Relaxed structures from a DFT study of Ti(NH)I4 adsorbed on N/Ti-terminated TiN(100)

They can include metastable forms and reference structures, such as a clean host or a free molecule. Learned potentials proposed many of the starting structures, and made any amorphous part.

A slab (HI4N49Ti49), relaxed in rev-vdW-DF2 with the first 48 atoms held:
103
Lattice="10.7848 0 0 -4.148 9.9552 0 0 0 25" pbc="T T F"
N 0.01 0 6
Ti 2.084 0.415 6
N 4.158 0.83 6
Ti 6.232 1.244 6
N 8.306 1.659 6
Ti -0.405 2.074 6
N 1.669 2.489 6
Ti 3.743 2.904 6
N 5.817 3.318 6
Ti 7.891 3.733 6
N -0.82 4.148 6
Ti 1.254 4.563 6
N 3.328 4.978 6
Ti 5.402 5.392 6
N 7.476 5.807 6
Ti -1.234 6.222 6
N 0.84 6.637 6
Ti 2.914 7.052 6
N 4.988 7.466 6
Ti 7.062 7.881 6
N -1.649 8.296 6
Ti 0.425 8.711 6
N 2.499 9.126 6
Ti 4.573 9.54 6
Ti 0.01 0 8.115
N 2.084 0.415 8.115
Ti 4.158 0.83 8.115
N 6.232 1.244 8.115
Ti 8.306 1.659 8.115
N -0.405 2.074 8.115
Ti 1.669 2.489 8.115
N 3.743 2.904 8.115
Ti 5.817 3.318 8.115
N 7.891 3.733 8.115
Ti -0.82 4.148 8.115
N 1.254 4.563 8.115
Ti 3.328 4.978 8.115
N 5.402 5.392 8.115
Ti 7.476 5.807 8.115
N -1.234 6.222 8.115
Ti 0.84 6.637 8.115
N 2.914 7.052 8.115
Ti 4.988 7.466 8.115
N 7.062 7.881 8.115
Ti -1.649 8.296 8.115
N 0.425 8.711 8.115
Ti 2.499 9.126 8.115
N 4.573 9.54 8.115
N 0.015 0.001 10.239
Ti 2.123 0.393 10.222
Ti 6.211 1.218 10.225
N 8.304 1.661 10.244
Ti -0.394 2.07 10.214
N 1.671 2.49 10.248
Ti 3.747 2.876 10.218
N 5.818 3.314 10.247
Ti 7.889 3.733 10.225
N -0.82 4.151 10.247
Ti 1.249 4.601 10.229
N 3.326 4.979 10.243
Ti 5.394 5.394 10.216
N 7.48 5.807 10.247
Ti -1.208 6.249 10.219
Ti 2.869 7.073 10.215
N 4.983 7.465 10.24
Ti 7.083 7.886 10.211
Ti 4.553 9.536 10.212
N 4.163 0.815 10.275
N 0.836 6.645 10.264
N -1.638 8.297 10.263
N 2.488 9.125 10.263
Ti 0.427 8.701 10.4
Ti 0.007 0.007 12.228
Ti 8.314 1.669 12.239
Ti 1.668 2.487 12.241
Ti 5.82 3.321 12.246
Ti -0.826 4.139 12.237
Ti 3.337 4.976 12.229
Ti 7.465 5.797 12.241
Ti 4.993 7.464 12.229
N 2.069 0.424 12.326
N 6.249 1.263 12.33
N 3.738 2.936 12.302
N -1.256 6.196 12.311
N 2.937 7.04 12.305
N 7.02 7.874 12.284
N 4.614 9.551 12.284
Ti 4.153 0.868 12.401
N -0.402 2.074 12.374
N 7.893 3.734 12.38
N 1.259 4.538 12.363
N 5.398 5.394 12.376
Ti -1.704 8.29 12.37
Ti 2.552 9.144 12.37
Ti 0.844 6.61 12.505
N 0.426 8.707 12.598
N 0.839 6.64 14.473
Ti 0.485 8.419 14.805
I -2.301 8.108 15.111
I 3.178 9.195 15.112
I 4.046 1.409 15.178
H 0.995 5.889 15.151
I 0.555 8.058 17.508

A slab (HI4N49Ti49), relaxed in rev-vdW-DF2 with the first 48 atoms held:
103
Lattice="10.7848 0 0 -4.148 9.9552 0 0 0 25" pbc="T T F"
N 0.01 0 6
Ti 2.084 0.415 6
N 4.158 0.83 6
Ti 6.232 1.244 6
N 8.306 1.659 6
Ti -0.405 2.074 6
N 1.669 2.489 6
Ti 3.743 2.904 6
N 5.817 3.318 6
Ti 7.891 3.733 6
N -0.82 4.148 6
Ti 1.254 4.563 6
N 3.328 4.978 6
Ti 5.402 5.392 6
N 7.476 5.807 6
Ti -1.234 6.222 6
N 0.84 6.637 6
Ti 2.914 7.052 6
N 4.988 7.466 6
Ti 7.062 7.881 6
N -1.649 8.296 6
Ti 0.425 8.711 6
N 2.499 9.126 6
Ti 4.573 9.54 6
Ti 0.01 0 8.115
N 2.084 0.415 8.115
Ti 4.158 0.83 8.115
N 6.232 1.244 8.115
Ti 8.306 1.659 8.115
N -0.405 2.074 8.115
Ti 1.669 2.489 8.115
N 3.743 2.904 8.115
Ti 5.817 3.318 8.115
N 7.891 3.733 8.115
Ti -0.82 4.148 8.115
N 1.254 4.563 8.115
Ti 3.328 4.978 8.115
N 5.402 5.392 8.115
Ti 7.476 5.807 8.115
N -1.234 6.222 8.115
Ti 0.84 6.637 8.115
N 2.914 7.052 8.115
Ti 4.988 7.466 8.115
N 7.062 7.881 8.115
Ti -1.649 8.296 8.115
N 0.425 8.711 8.115
Ti 2.499 9.126 8.115
N 4.573 9.54 8.115
Ti 2.069 0.41 10.23
Ti 6.24 1.232 10.229
N 8.306 1.664 10.25
Ti -0.403 2.058 10.23
Ti 3.742 2.919 10.23
N 5.817 3.314 10.25
Ti 7.884 3.746 10.229
Ti 1.269 4.567 10.23
Ti 5.403 5.387 10.223
Ti -1.249 6.224 10.229
N 0.835 6.634 10.25
Ti 2.909 7.05 10.223
N 4.988 7.466 10.237
Ti 7.067 7.883 10.223
N -1.645 8.298 10.25
Ti 0.439 8.709 10.229
Ti 4.572 9.546 10.223
N 4.157 0.83 10.251
N 1.669 2.489 10.251
N -0.819 4.147 10.251
N 3.33 4.98 10.253
N 7.474 5.809 10.252
N 2.501 9.124 10.252
N -4.14 9.953 10.253
Ti 4.164 0.826 12.242
Ti 1.669 2.489 12.249
Ti -0.825 4.152 12.242
Ti 4.987 7.466 12.216
Ti 8.306 1.655 12.25
Ti 5.817 3.322 12.251
Ti 3.335 4.988 12.342
N 5.402 5.394 12.319
Ti 7.464 5.815 12.342
Ti 0.843 6.638 12.251
N 2.915 7.052 12.32
N 7.06 7.881 12.32
Ti -1.653 8.295 12.251
Ti 2.511 9.117 12.341
N 4.573 9.539 12.32
Ti 6.64 9.945 12.342
N 2.094 0.417 12.363
N 6.231 1.252 12.361
N -0.407 2.084 12.363
N 3.745 2.893 12.363
N 7.893 3.725 12.361
N 1.244 4.561 12.363
N -1.227 6.224 12.361
N 0.417 8.709 12.361
I 3.44 5.146 15.265
I 7.306 5.921 15.264
I 2.668 9.013 15.265
I 6.535 9.789 15.266
Ti 4.987 7.468 15.846
N 4.987 7.467 17.509
H 4.985 7.47 18.532

A slab (HI4N49Ti49), relaxed in rev-vdW-DF2 with the first 48 atoms held:
103
Lattice="10.7848 0 0 -4.148 9.9552 0 0 0 25" pbc="T T F"
N 0.01 0 6
Ti 2.084 0.415 6
N 4.158 0.83 6
Ti 6.232 1.244 6
N 8.306 1.659 6
Ti -0.405 2.074 6
N 1.669 2.489 6
Ti 3.743 2.904 6
N 5.817 3.318 6
Ti 7.891 3.733 6
N -0.82 4.148 6
Ti 1.254 4.563 6
N 3.328 4.978 6
Ti 5.402 5.392 6
N 7.476 5.807 6
Ti -1.234 6.222 6
N 0.84 6.637 6
Ti 2.914 7.052 6
N 4.988 7.466 6
Ti 7.062 7.881 6
N -1.649 8.296 6
Ti 0.425 8.711 6
N 2.499 9.126 6
Ti 4.573 9.54 6
Ti 0.01 0 8.115
N 2.084 0.415 8.115
Ti 4.158 0.83 8.115
N 6.232 1.244 8.115
Ti 8.306 1.659 8.115
N -0.405 2.074 8.115
Ti 1.669 2.489 8.115
N 3.743 2.904 8.115
Ti 5.817 3.318 8.115
N 7.891 3.733 8.115
Ti -0.82 4.148 8.115
N 1.254 4.563 8.115
Ti 3.328 4.978 8.115
N 5.402 5.392 8.115
Ti 7.476 5.807 8.115
N -1.234 6.222 8.115
Ti 0.84 6.637 8.115
N 2.914 7.052 8.115
Ti 4.988 7.466 8.115
N 7.062 7.881 8.115
Ti -1.649 8.296 8.115
N 0.425 8.711 8.115
Ti 2.499 9.126 8.115
N 4.573 9.54 8.115
Ti 2.056 0.433 10.228
N 4.155 0.83 10.243
Ti 6.248 1.248 10.218
Ti 3.727 2.9 10.218
N 5.821 3.318 10.243
Ti 7.919 3.715 10.227
Ti 1.24 4.542 10.23
N 3.326 4.978 10.247
Ti 5.408 5.389 10.223
N 7.478 5.804 10.243
Ti -1.232 6.206 10.219
N 0.84 6.634 10.247
Ti 2.914 7.052 10.227
N 4.987 7.469 10.247
Ti 7.059 7.898 10.219
N -1.651 8.299 10.243
Ti 0.419 8.714 10.223
N 2.501 9.126 10.247
Ti 4.587 9.562 10.23
N 0.007 0.007 10.261
N 8.313 1.659 10.261
Ti -0.405 2.074 10.282
N 1.662 2.489 10.261
N -0.817 4.141 10.261
Ti 4.154 0.828 12.237
Ti 5.821 3.319 12.237
Ti 3.331 4.979 12.245
Ti 7.477 5.803 12.237
Ti 0.84 6.641 12.245
Ti 4.987 7.463 12.245
Ti -1.65 8.3 12.237
Ti 2.496 9.124 12.245
N 2.095 0.408 12.335
N 6.207 1.239 12.315
Ti 1.684 2.493 12.35
N 3.768 2.909 12.315
N 7.881 3.74 12.335
Ti -0.821 4.164 12.35
N 1.265 4.579 12.338
N -1.239 6.247 12.315
N 7.066 7.856 12.315
N 4.562 9.525 12.339
Ti 8.291 1.656 12.35
N -0.405 2.074 12.44
N 5.405 5.39 12.38
N 2.914 7.052 12.382
N 0.422 8.713 12.38
Ti -4.136 9.94 12.35
I 7.693 1.538 15.218
I 2.281 2.609 15.218
I -0.945 4.76 15.218
I 6.77 9.343 15.218
Ti -0.406 2.074 15.807
N -0.406 2.074 17.473
H -0.406 2.075 18.495
